Relaxed point defects in HfZr4C5 (I4/mmm)

Each is one defect in a periodic cell, named by the atoms that it adds and removes. Nearby atoms may have rearranged, and its site needn't be the most stable one. Unless it was free, the lattice is the bulk crystal's, which may come from another functional.

One interstitial Co atom (C45CoHf9Zr36, net moment 2 μB), relaxed in r2SCAN with the lattice free:
91
Lattice="-10.0014 0 0 5.0007 5.0007 11.8168 0 20.0027 23.6337" pbc="T T T"
Zr -8.31 1.686 2.3
Zr -4.999 1.656 2.343
Zr -1.688 1.686 2.3
Zr -6.657 3.331 4.712
Zr -3.341 3.331 4.712
Zr 0.002 3.331 4.692
C -6.673 3.331 7.089
C -3.325 3.331 7.089
C 0.002 3.331 7.086
Zr -8.336 4.998 7.092
Zr -4.999 4.988 7.094
Zr -1.662 4.998 7.092
C -4.999 4.99 9.478
C -1.665 4.994 9.476
C 1.668 4.994 9.476
Zr -6.643 6.642 9.506
Zr -3.355 6.642 9.506
Zr 0.002 6.655 9.474
C -3.328 6.66 11.811
C 0.002 6.665 11.809
C 3.331 6.66 11.811
Hf -4.999 8.331 11.811
Hf -1.654 8.331 11.812
Hf 1.657 8.331 11.812
C -4.999 8.331 14.126
C -1.658 8.331 14.145
C 1.661 8.331 14.145
Zr -6.688 9.976 14.117
Zr -3.31 9.976 14.117
C -4.999 11.646 14.105
C -8.336 11.665 14.147
C -1.662 11.665 14.147
Zr 0.002 10.006 14.159
Zr -4.999 11.458 16.349
C -3.314 9.967 16.517
C 0.002 10.006 16.534
C 3.318 9.967 16.517
Zr -1.665 11.669 16.531
Zr 1.669 11.669 16.531
C -6.653 13.332 16.523
C -3.345 13.332 16.523
C 0.002 13.332 16.537
Co -4.999 13.332 17.72
C -1.634 11.647 18.922
C 1.637 11.647 18.922
C -4.999 11.678 18.917
Zr 0.002 13.332 18.931
C -8.364 15.017 18.922
C -4.999 14.986 18.917
C -1.634 15.017 18.922
Zr -6.873 13.332 19.09
Zr -3.125 13.332 19.09
C -3.313 13.332 21.334
C 0.002 13.332 21.314
C 3.316 13.332 21.334
Zr -4.999 15.008 21.29
Zr -1.643 15.021 21.322
Zr 1.646 15.021 21.322
C -6.666 16.669 21.292
C -3.332 16.669 21.292
C 0.002 16.673 21.294
C -4.999 14.999 23.626
C -1.669 15.003 23.628
C 1.672 15.003 23.628
Hf -6.66 16.672 23.628
Hf -3.338 16.672 23.628
Hf 0.002 16.677 23.627
C -4.999 18.333 23.628
C -1.665 18.333 23.631
C 1.668 18.333 23.631
Hf -6.66 19.993 23.628
Hf -3.338 19.993 23.628
Hf 0.002 19.988 23.627
C 0.002 20.019 25.922
Zr -4.999 18.333 25.98
Zr -1.674 18.333 25.966
Zr 1.677 18.333 25.966
C -6.663 19.999 25.964
C -3.335 19.999 25.964
Zr 0.002 20.206 28.166
Zr -3.332 19.996 28.347
Zr 3.335 19.996 28.347
C -1.683 21.698 28.334
C 1.686 21.698 28.334
C -4.999 21.659 28.351
Zr -4.999 21.675 30.728
Zr -1.662 21.666 30.726
Zr 1.665 21.666 30.726
Zr -3.324 23.333 33.097
Zr 0.002 23.333 33.094
Zr 3.327 23.333 33.097
